Relaxed structures: Pmmn Cu3Al(001) on P-3m1 TiTe2(0001)

4 cells of Cu3Al(001) on 7 of TiTe2(0001), with [2-10] along [5-4-10]; the film is strained by +3.8% and −1.8% in the plane and −0.1% along its normal. The learned potential PET-MAD placed the film on the substrate, for up to three pairs of terminations. DFT then relaxed up to 6 Å on each side of the interface, with the rest of the substrate held and the rest of the film rigid, and the same atoms of each slab alone.

The interface (24 Al, 72 Cu, 28 Te and 14 Ti atoms), relaxed in r2SCAN+rVV10:
138
Lattice="-1.8912 9.8268 0 -7.5647 -6.5512 0 0 0 38.4" pbc="T T F"
Te -7.571 -2.188 7.256
Te -3.789 -2.188 7.256
Te -5.68 1.087 7.256
Te -1.898 1.087 7.256
Te -7.571 4.363 7.256
Te -3.789 4.363 7.256
Te -1.898 7.639 7.256
Ti -5.684 -3.289 8.973
Ti -7.576 -0.014 8.973
Ti -3.793 -0.014 8.973
Ti -5.684 3.262 8.973
Ti -1.902 3.262 8.973
Ti -3.793 6.538 8.973
Ti -1.902 9.813 8.973
Te -7.572 -4.369 10.681
Te -5.681 -1.093 10.681
Te -1.899 -1.093 10.681
Te -7.572 2.182 10.681
Te -3.79 2.182 10.681
Te -5.681 5.458 10.681
Te -1.899 5.458 10.681
Te -3.835 -2.194 13.847
Te -5.704 1.095 13.842
Te -3.809 4.316 13.845
Te -7.567 -2.192 13.867
Te -1.896 1.048 13.868
Te -7.591 4.374 13.87
Te -1.869 7.631 13.851
Ti -3.779 6.523 15.429
Ti -3.836 -0.014 15.493
Ti -9.429 3.241 15.536
Ti -1.867 3.237 15.476
Ti -5.742 3.261 15.526
Ti -5.706 -3.272 15.56
Ti -7.534 0.006 15.554
Te -1.928 -1.136 17.14
Te -1.924 5.422 17.132
Te -3.808 2.18 17.209
Te -5.636 5.469 17.201
Te -7.594 -4.415 17.299
Te -5.643 -1.092 17.301
Te -7.551 2.157 17.321
Cu -7.111 0.079 19.427
Cu -6.209 -4.768 19.547
Cu -4.263 -3.201 19.508
Cu -0.53 0.104 19.487
Cu -5.208 1.756 19.538
Cu -2.38 -1.535 19.581
Cu -3.35 3.365 19.556
Cu -1.487 5.049 19.573
Cu -4.763 -0.727 20.108
Cu -7.607 2.565 20.063
Al -6.682 -2.355 20.246
Cu -1.008 2.57 20.168
Al -5.713 4.186 20.244
Cu -3.82 5.832 20.232
Al -2.867 0.903 20.273
Al -1.929 7.471 20.272
Al -6.192 0.912 21.642
Al -7.129 -5.662 21.677
Cu -5.244 -3.997 21.684
Al -3.367 -2.352 21.671
Cu -8.072 -0.717 21.682
Cu -1.452 -0.729 21.736
Cu -4.297 2.545 21.747
Al -2.407 4.174 21.692
Cu -5.717 -1.524 22.436
Cu -8.527 1.739 22.445
Cu -6.673 3.351 22.447
Cu -7.601 -3.205 22.46
Cu -3.838 0.092 22.459
Cu -1.922 1.728 22.466
Cu -4.784 5.019 22.46
Cu -2.869 6.641 22.477
Cu -6.178 -4.821 23.877
Cu -4.311 -3.17 23.876
Cu -2.409 -1.539 23.892
Cu -7.136 0.096 23.87
Cu -0.507 0.09 23.887
Cu -5.252 1.734 23.886
Cu -3.356 3.377 23.892
Cu -1.444 5.006 23.884
Al -6.661 -2.359 24.673
Cu -4.771 -0.72 24.659
Al -2.878 0.916 24.673
Cu -7.607 2.555 24.659
Cu -0.988 2.555 24.659
Al -5.715 4.192 24.673
Cu -3.825 5.831 24.659
Al -1.933 7.468 24.673
Al -7.134 -5.636 26.1
Cu -5.244 -3.997 26.112
Al -3.352 -2.36 26.1
Cu -8.08 -0.721 26.112
Cu -1.461 -0.721 26.112
Al -6.188 0.916 26.1
Cu -4.298 2.554 26.112
Al -2.406 4.191 26.1
Cu -7.609 -3.18 26.858
Cu -5.713 -1.538 26.858
Cu -3.826 0.096 26.858
Cu -8.549 1.737 26.858
Cu -1.93 1.737 26.858
Cu -6.663 3.371 26.858
Cu -4.767 5.013 26.858
Cu -2.881 6.647 26.858
Cu -6.194 -4.822 28.33
Cu -4.291 -3.173 28.331
Cu -2.411 -1.547 28.33
Cu -7.128 0.103 28.331
Cu -0.508 0.102 28.331
Cu -5.248 1.729 28.33
Cu -3.345 3.378 28.331
Cu -1.466 5.004 28.33
Al -6.66 -2.36 29.033
Cu -4.769 -0.723 29.018
Al -2.877 0.915 29.033
Cu -7.605 2.553 29.018
Cu -0.986 2.553 29.018
Al -5.714 4.191 29.033
Cu -3.823 5.829 29.018
Al -1.932 7.466 29.033
Cu -5.242 -4.002 30.579
Cu -8.078 -0.726 30.579
Cu -1.459 -0.727 30.579
Cu -4.296 2.549 30.579
Al -7.133 -5.638 30.678
Al -3.35 -2.363 30.678
Al -6.187 0.913 30.678
Al -2.405 4.188 30.678
Cu -7.6 -3.177 31.169
Cu -5.717 -1.548 31.168
Cu -3.818 0.099 31.169
Cu -8.554 1.728 31.168
Cu -1.935 1.728 31.168
Cu -6.654 3.374 31.169
Cu -4.772 5.004 31.168
Cu -2.872 6.65 31.169

The strained slab of Pmmn Cu3Al(001) alone (24 Al and 72 Cu atoms), relaxed in r2SCAN+rVV10:
96
Lattice="-1.8912 9.8268 0 -7.5647 -6.5512 0 0 0 25.6" pbc="T T F"
Cu -6.205 -4.84 6.999
Cu -4.292 -3.186 6.999
Cu -2.423 -1.564 6.999
Cu -7.129 0.09 6.999
Cu -0.51 0.09 6.999
Cu -5.26 1.712 6.999
Cu -3.346 3.366 6.999
Cu -1.477 4.987 6.999
Al -6.668 -2.375 7.539
Al -2.885 0.901 7.539
Al -5.722 4.176 7.539
Al -1.94 7.452 7.539
Cu -4.776 -0.737 7.587
Cu -7.613 2.538 7.587
Cu -0.994 2.538 7.587
Cu -3.831 5.814 7.587
Al -7.139 -5.648 9.131
Cu -5.249 -4.011 9.149
Al -3.357 -2.373 9.131
Cu -8.085 -0.735 9.149
Cu -1.466 -0.735 9.149
Al -6.194 0.903 9.131
Cu -4.303 2.541 9.149
Al -2.412 4.178 9.131
Cu -7.612 -3.192 9.853
Cu -5.722 -1.553 9.853
Cu -3.83 0.083 9.853
Cu -8.559 1.723 9.853
Cu -1.94 1.723 9.853
Cu -6.667 3.359 9.853
Cu -4.777 4.998 9.853
Cu -2.884 6.634 9.853
Cu -6.192 -4.826 11.314
Cu -4.306 -3.195 11.314
Cu -2.41 -1.55 11.314
Cu -7.143 0.081 11.314
Cu -0.523 0.081 11.314
Cu -5.247 1.726 11.314
Cu -3.36 3.356 11.314
Cu -1.464 5.001 11.314
Al -6.667 -2.373 12.086
Cu -4.777 -0.734 12.072
Al -2.885 0.903 12.086
Cu -7.614 2.542 12.072
Cu -0.995 2.542 12.072
Al -5.721 4.178 12.086
Cu -3.831 5.817 12.072
Al -1.939 7.454 12.086
Al -7.14 -5.649 13.513
Cu -5.25 -4.011 13.525
Al -3.358 -2.373 13.513
Cu -8.086 -0.735 13.525
Cu -1.467 -0.735 13.525
Al -6.194 0.902 13.513
Cu -4.304 2.541 13.525
Al -2.412 4.178 13.513
Cu -7.615 -3.193 14.271
Cu -5.719 -1.552 14.271
Cu -3.833 0.082 14.271
Cu -8.556 1.724 14.271
Cu -1.937 1.724 14.271
Cu -6.669 3.358 14.271
Cu -4.773 4.999 14.271
Cu -2.887 6.633 14.271
Cu -6.2 -4.836 15.743
Cu -4.297 -3.187 15.744
Cu -2.417 -1.56 15.743
Cu -7.134 0.089 15.744
Cu -0.515 0.089 15.744
Cu -5.254 1.715 15.743
Cu -3.351 3.364 15.744
Cu -1.472 4.991 15.743
Al -6.666 -2.374 16.446
Cu -4.775 -0.736 16.431
Al -2.884 0.902 16.446
Cu -7.612 2.539 16.431
Cu -0.993 2.539 16.431
Al -5.72 4.177 16.446
Cu -3.829 5.815 16.431
Al -1.938 7.453 16.446
Cu -5.248 -4.016 17.993
Cu -8.085 -0.74 17.993
Cu -1.466 -0.74 17.993
Cu -4.302 2.535 17.993
Al -7.139 -5.652 18.091
Al -3.357 -2.377 18.091
Al -6.194 0.899 18.091
Al -2.411 4.175 18.091
Cu -7.606 -3.191 18.582
Cu -5.723 -1.561 18.581
Cu -3.824 0.085 18.582
Cu -8.56 1.714 18.581
Cu -1.941 1.714 18.581
Cu -6.661 3.361 18.582
Cu -4.778 4.99 18.581
Cu -2.878 6.636 18.582

The interface (24 Al, 72 Cu, 28 Te and 14 Ti atoms), relaxed in r2SCAN+rVV10:
138
Lattice="-1.8912 9.8268 0 -7.5647 -6.5512 0 0 0 38.4" pbc="T T F"
Te -7.571 -2.188 7.211
Te -3.789 -2.188 7.211
Te -5.68 1.087 7.211
Te -1.898 1.087 7.211
Te -7.571 4.363 7.211
Te -3.789 4.363 7.211
Te -1.898 7.639 7.211
Ti -5.684 -3.289 8.928
Ti -7.576 -0.014 8.928
Ti -3.793 -0.014 8.928
Ti -5.684 3.262 8.928
Ti -1.902 3.262 8.928
Ti -3.793 6.538 8.928
Ti -1.902 9.813 8.928
Te -7.572 -4.369 10.635
Te -5.681 -1.093 10.635
Te -1.899 -1.093 10.635
Te -7.572 2.182 10.635
Te -3.79 2.182 10.635
Te -5.681 5.458 10.635
Te -1.899 5.458 10.635
Te -1.909 7.644 13.739
Te -7.593 -2.218 13.781
Te -3.805 -2.198 13.79
Te -5.671 1.09 13.791
Te -1.897 1.107 13.776
Te -7.575 4.344 13.799
Te -3.796 4.35 13.797
Ti -5.702 -3.306 15.444
Ti -7.587 -0.024 15.402
Ti -3.744 0.004 15.437
Ti -0.036 -0.028 15.431
Ti -3.759 6.561 15.422
Ti -5.68 3.264 15.46
Ti -1.915 3.267 15.476
Te -5.683 -1.101 17.072
Te -1.879 -1.106 17.149
Te -7.608 2.144 17.129
Te -7.584 -4.404 17.233
Te -3.787 2.178 17.23
Te -5.666 5.469 17.157
Te -1.867 5.468 17.153
Cu -1.826 2.134 19.492
Al -2.777 7.049 19.509
Al -7.473 -2.748 19.6
Cu -5.62 -1.131 19.572
Al -3.746 0.474 19.563
Cu -8.405 2.108 19.565
Al -6.565 3.778 19.61
Cu -4.719 5.436 19.573
Cu -7.018 -5.255 20.214
Cu -1.376 -0.306 20.2
Cu -4.205 2.978 20.21
Cu -2.296 4.581 20.207
Cu -5.162 -3.582 20.306
Cu -3.253 -1.974 20.274
Cu -7.973 -0.306 20.287
Cu -6.061 1.307 20.298
Cu -6.547 -1.941 21.747
Cu -4.662 -0.338 21.729
Cu -2.775 1.338 21.685
Cu -7.51 2.941 21.747
Cu -0.889 2.936 21.689
Cu -3.71 6.208 21.676
Cu -1.843 7.894 21.682
Cu -5.604 4.6 21.751
Cu -6.1 -4.422 22.467
Al -4.174 -2.788 22.514
Cu -2.292 -1.139 22.46
Al -7.04 0.508 22.514
Al -0.425 0.501 22.474
Cu -5.119 2.136 22.468
Al -3.239 3.771 22.479
Cu -1.364 5.409 22.459
Al -7.511 -2.777 23.916
Al -3.707 0.493 23.914
Cu -8.464 2.14 23.94
Cu -1.828 2.136 23.914
Al -6.555 3.769 23.923
Cu -4.648 5.407 23.937
Al -2.773 7.047 23.904
Cu -5.606 -1.14 23.954
Cu -7.026 -5.232 24.709
Cu -5.138 -3.6 24.708
Cu -3.243 -1.956 24.709
Cu -7.975 -0.324 24.708
Cu -1.356 -0.324 24.708
Cu -6.08 1.32 24.709
Cu -4.192 2.951 24.708
Cu -2.298 4.595 24.709
Cu -6.554 -1.956 26.133
Cu -4.665 -0.325 26.133
Cu -2.771 1.319 26.133
Cu -7.502 2.95 26.133
Cu -0.883 2.95 26.133
Cu -5.608 4.595 26.133
Cu -3.72 6.226 26.133
Cu -1.826 7.87 26.133
Cu -6.082 -4.417 26.882
Al -4.191 -2.778 26.882
Cu -2.3 -1.141 26.882
Al -7.027 0.498 26.882
Al -0.408 0.498 26.882
Cu -5.136 2.134 26.882
Al -3.245 3.773 26.882
Cu -1.354 5.41 26.882
Al -7.5 -2.78 28.354
Cu -5.61 -1.142 28.376
Al -3.718 0.496 28.354
Cu -8.447 2.134 28.376
Cu -1.828 2.134 28.376
Al -6.555 3.772 28.354
Cu -4.664 5.409 28.376
Al -2.772 7.047 28.354
Cu -7.026 -5.236 29.065
Cu -5.136 -3.6 29.065
Cu -3.244 -1.96 29.065
Cu -7.973 -0.324 29.065
Cu -1.354 -0.324 29.065
Cu -6.08 1.315 29.065
Cu -4.191 2.952 29.065
Cu -2.298 4.591 29.065
Cu -6.553 -1.967 30.613
Cu -4.657 -0.326 30.613
Cu -2.771 1.309 30.613
Cu -7.494 2.95 30.613
Cu -0.875 2.95 30.613
Cu -5.608 4.584 30.613
Cu -3.711 6.225 30.613
Cu -1.825 7.86 30.613
Cu -6.077 -4.423 31.204
Cu -2.294 -1.147 31.204
Cu -5.131 2.128 31.204
Cu -1.349 5.404 31.204
Al -4.187 -2.784 31.255
Al -7.024 0.491 31.255
Al -0.405 0.491 31.255
Al -3.241 3.767 31.255

The strained slab of Pmmn Cu3Al(001) alone (24 Al and 72 Cu atoms), relaxed in r2SCAN+rVV10:
96
Lattice="-1.8912 9.8268 0 -7.5647 -6.5512 0 0 0 25.6" pbc="T T F"
Al -7.501 -2.786 6.967
Cu -5.609 -1.149 7.016
Al -3.719 0.49 6.967
Cu -8.446 2.127 7.016
Cu -1.827 2.127 7.016
Al -6.555 3.765 6.967
Cu -4.664 5.403 7.016
Al -2.773 7.041 6.967
Cu -7.026 -5.241 7.599
Cu -5.14 -3.606 7.599
Cu -3.243 -1.965 7.599
Cu -7.977 -0.331 7.599
Cu -1.358 -0.331 7.599
Cu -6.08 1.31 7.599
Cu -4.194 2.945 7.599
Cu -2.298 4.586 7.599
Cu -6.556 -1.963 9.141
Cu -4.666 -0.329 9.141
Cu -2.774 1.313 9.141
Cu -7.503 2.947 9.141
Cu -0.884 2.947 9.141
Cu -5.611 4.588 9.141
Cu -3.721 6.222 9.141
Cu -1.828 7.864 9.141
Cu -6.085 -4.421 9.835
Cu -2.302 -1.146 9.835
Cu -5.139 2.13 9.835
Cu -1.357 5.406 9.835
Al -4.193 -2.784 9.856
Al -7.03 0.492 9.856
Al -0.411 0.492 9.856
Al -3.247 3.768 9.856
Al -7.503 -2.783 11.325
Cu -5.612 -1.145 11.327
Al -3.721 0.492 11.325
Cu -8.448 2.13 11.327
Cu -1.829 2.13 11.327
Al -6.557 3.768 11.325
Cu -4.666 5.406 11.327
Al -2.775 7.044 11.325
Cu -7.028 -5.236 12.088
Cu -5.141 -3.605 12.087
Cu -3.246 -1.961 12.088
Cu -7.977 -0.329 12.087
Cu -1.358 -0.329 12.087
Cu -6.083 1.315 12.088
Cu -4.195 2.946 12.087
Cu -2.3 4.59 12.088
Cu -6.556 -1.961 13.512
Cu -4.668 -0.33 13.512
Cu -2.774 1.314 13.512
Cu -7.505 2.946 13.512
Cu -0.886 2.946 13.512
Cu -5.611 4.59 13.512
Cu -3.723 6.221 13.512
Cu -1.828 7.865 13.512
Cu -6.085 -4.422 14.262
Al -4.193 -2.783 14.261
Cu -2.302 -1.146 14.262
Al -7.03 0.493 14.261
Al -0.411 0.493 14.261
Cu -5.139 2.129 14.262
Al -3.248 3.768 14.261
Cu -1.357 5.405 14.262
Al -7.503 -2.784 15.733
Al -3.721 0.491 15.733
Al -6.557 3.767 15.733
Al -2.775 7.042 15.733
Cu -5.613 -1.146 15.755
Cu -8.449 2.129 15.755
Cu -1.83 2.129 15.755
Cu -4.667 5.405 15.755
Cu -7.029 -5.24 16.444
Cu -5.139 -3.604 16.444
Cu -3.246 -1.965 16.444
Cu -7.976 -0.329 16.444
Cu -1.357 -0.329 16.444
Cu -6.083 1.311 16.444
Cu -4.193 2.947 16.444
Cu -2.301 4.586 16.444
Cu -6.556 -1.972 17.992
Cu -4.66 -0.331 17.992
Cu -2.774 1.304 17.992
Cu -7.496 2.945 17.992
Cu -0.877 2.945 17.992
Cu -5.611 4.579 17.992
Cu -3.714 6.221 17.992
Cu -1.828 7.855 17.992
Cu -6.079 -4.428 18.583
Al -4.189 -2.789 18.634
Cu -2.297 -1.152 18.583
Al -7.026 0.487 18.634
Al -0.407 0.487 18.634
Cu -5.134 2.123 18.583
Al -3.244 3.762 18.634
Cu -1.351 5.399 18.583
